Relaxed structures: Fm-3m RbBr(110) on F-43m AlP(110)

2 cells of RbBr(110) on 3 of AlP(110), with [001] along [1-1-2]; the film is strained by −2.4% and −2.4% in the plane and +2.0% along its normal. The learned potential PET-MAD placed the film on the substrate, for up to three pairs of terminations. DFT then relaxed up to 6 Å on each side of the interface, with the rest of the substrate held and the rest of the film rigid, and the same atoms of each slab alone.

The interface (30 Al, 16 Br, 30 P and 16 Rb atoms), relaxed in r2SCAN+rVV10:
92
Lattice="3.8633 5.4636 0 -7.7267 5.4636 0 0 0 51.2" pbc="T T F"
P -0.005 1.223 6.89
P -3.868 6.686 6.89
P -0.005 6.686 6.89
Al -1.936 2.326 7.497
Al -5.799 7.79 7.497
Al -1.936 7.79 7.497
Al -0.001 0.003 8.912
Al -3.864 5.466 8.912
Al -0.001 5.466 8.912
P -5.797 4.099 9.007
P -1.934 4.099 9.007
P 1.93 4.099 9.007
P 0 1.342 10.905
Al -1.93 2.717 10.944
P -3.863 6.806 10.905
P 0 6.806 10.905
Al -5.794 8.181 10.944
Al -1.93 8.181 10.944
Al 0 0 12.852
P -5.795 4.098 12.852
P -1.932 4.098 12.852
P 1.932 4.098 12.852
Al -3.863 5.464 12.852
Al 0 5.464 12.852
P 0 1.366 14.784
Al -1.932 2.732 14.784
Al 1.932 2.732 14.784
P -3.863 6.83 14.784
P 0 6.83 14.784
Al -1.932 8.195 14.784
Al 0 0 16.715
P -5.795 4.098 16.715
P -1.932 4.098 16.715
P 1.932 4.098 16.715
Al -3.863 5.464 16.715
Al 0 5.464 16.715
P 0 1.366 18.647
Al -1.932 2.732 18.647
Al 1.932 2.732 18.647
P -3.863 6.83 18.647
P 0 6.83 18.647
Al -1.932 8.195 18.647
Al -3.872 10.911 20.546
P -5.787 4.093 20.58
P -1.929 4.083 20.592
P 1.924 4.073 20.596
Al -3.851 5.46 20.575
Al -0.001 5.463 20.588
P -0.044 1.387 22.489
P -3.83 6.847 22.504
P 0.011 6.81 22.547
Al -5.79 8.159 22.545
Al -1.891 8.203 22.535
Al -1.977 2.784 22.588
Al -3.905 10.434 23.839
Al 0.004 5.242 24.315
Al -3.825 5.368 24.32
P -1.916 9.529 24.473
P 1.927 3.906 24.56
P -1.955 4.001 24.593
Rb -0.254 1.856 26.506
Br 0.326 6.241 26.572
Br -3.817 6.602 26.582
Rb -4.979 3.577 27.444
Rb -4.844 8.272 29.41
Br -6.819 5.571 29.518
Rb -0.911 5.6 29.547
Br -2.704 2.858 29.71
Rb -0.894 1.485 31.992
Rb -4.757 4.217 31.992
Br 1.038 4.217 31.992
Br -2.825 6.949 31.992
Br -2.825 2.851 34.465
Br -6.689 5.583 34.465
Rb -0.893 5.583 34.465
Rb -4.757 8.315 34.465
Rb -0.894 1.485 36.937
Rb -4.757 4.217 36.937
Br 1.038 4.217 36.937
Br -2.825 6.949 36.937
Br -2.825 2.851 39.41
Br -6.689 5.583 39.41
Rb -0.893 5.583 39.41
Rb -4.757 8.315 39.41
Rb -0.884 1.49 41.914
Rb -4.747 4.222 41.914
Br 1.039 4.231 41.919
Br -2.824 6.963 41.919
Br -2.817 2.849 44.312
Br -6.68 5.581 44.312
Rb -0.901 5.59 44.3
Rb -4.764 8.321 44.3

The strained slab of Fm-3m RbBr(110) alone (16 Br and 16 Rb atoms), relaxed in r2SCAN+rVV10:
32
Lattice="3.8633 5.4636 0 -7.7267 5.4636 0 0 0 30.24" pbc="T T F"
Rb -0.964 1.358 6.534
Br 0.963 4.092 6.501
Rb -4.634 4.359 6.537
Br -2.703 7.093 6.505
Br -2.793 2.862 8.925
Br -6.665 5.598 8.916
Rb -0.86 5.599 8.908
Rb -4.729 8.332 8.899
Rb -0.871 1.489 11.419
Rb -4.734 4.221 11.419
Br 1.061 4.221 11.419
Br -2.802 6.953 11.419
Br -2.802 2.855 13.892
Br -6.666 5.587 13.892
Rb -0.871 5.587 13.892
Rb -4.734 8.319 13.892
Rb -0.871 1.489 16.364
Rb -4.734 4.221 16.364
Br 1.061 4.221 16.364
Br -2.802 6.953 16.364
Br -2.802 2.855 18.837
Br -6.666 5.587 18.837
Rb -0.871 5.587 18.837
Rb -4.734 8.319 18.837
Rb -0.861 1.494 21.341
Rb -4.725 4.226 21.341
Br 1.062 4.235 21.346
Br -2.801 6.967 21.346
Br -2.794 2.853 23.739
Br -6.658 5.585 23.739
Rb -0.878 5.594 23.727
Rb -4.741 8.325 23.727
